Relaxed surfaces of Ca8Ni (Fm-3m)

Miller indices refer to the conventional cell with roughly a = 11.1 Å. A slab's termination, or an adsorbate's site, needn't be the most stable one. Unless it was free, the lattice is the bulk crystal's, which may come from another functional.

A (111) slab (16 Ca and 2 Ni atoms), relaxed in r2SCAN:
18
Lattice="7.8976 0 0 -3.9488 6.8395 0 0 0 24.6925" pbc="T T F"
Ca 0 2.251 7.58
Ca 3.949 2.28 7.59
Ca -1.999 5.714 7.58
Ca 1.999 5.714 7.58
Ni 0 0 9.08
Ca 1.94 1.12 10.703
Ca 5.957 1.12 10.703
Ca 0 4.56 10.746
Ca 3.949 4.599 10.703
Ca 0 0 13.946
Ca -1.94 3.439 13.99
Ca 1.94 3.439 13.99
Ca 0 6.8 13.99
Ni 0 4.56 15.612
Ca 0 2.309 17.113
Ca 3.949 2.28 17.102
Ca -1.95 5.685 17.113
Ca 1.95 5.685 17.113

A (110) slab (24 Ca and 3 Ni atoms), relaxed in r2SCAN:
27
Lattice="7.8976 0 0 0 11.1689 0 0 0 26.8087" pbc="T T F"
Ca 1.965 0 7.591
Ca 5.933 0 7.591
Ni 0 0 9.371
Ca 0 2.762 9.432
Ca 3.949 2.958 9.431
Ca 3.949 8.211 9.431
Ca 0 8.407 9.432
Ca 1.962 0 11.32
Ca 5.935 0 11.32
Ca 1.971 5.584 11.523
Ca 5.927 5.584 11.523
Ca 0 2.723 13.404
Ca 3.949 2.818 13.404
Ni 3.949 5.584 13.404
Ca 0 8.446 13.404
Ca 3.949 8.351 13.404
Ca 1.971 5.584 15.286
Ca 5.927 5.584 15.286
Ca 1.962 0 15.489
Ca 5.935 0 15.489
Ni 0 0 17.438
Ca 0 2.762 17.377
Ca 3.949 2.958 17.378
Ca 3.949 8.211 17.378
Ca 0 8.407 17.377
Ca 1.965 0 19.217
Ca 5.933 0 19.217

A (100) slab (16 Ca and 2 Ni atoms), relaxed in r2SCAN with the first 9 atoms held:
18
Lattice="7.8976 0 0 0 7.8976 0 0 0 23.4375" pbc="T T F"
Ca 2.003 2.003 10.343
Ca 5.894 2.003 10.343
Ni 3.949 3.949 10.343
Ca 2.003 5.894 10.343
Ca 5.894 5.894 10.343
Ca 3.949 0 13.135
Ca 0 3.949 13.135
Ca 3.949 3.949 13.094
Ca 0 0 13.176
Ca 0 0 7.634
Ca 3.949 0 7.647
Ca 0 3.949 7.647
Ca 3.949 3.949 7.649
Ni 0 0 15.805
Ca 1.923 1.923 15.896
Ca 5.975 1.923 15.896
Ca 1.923 5.975 15.896
Ca 5.975 5.975 15.896
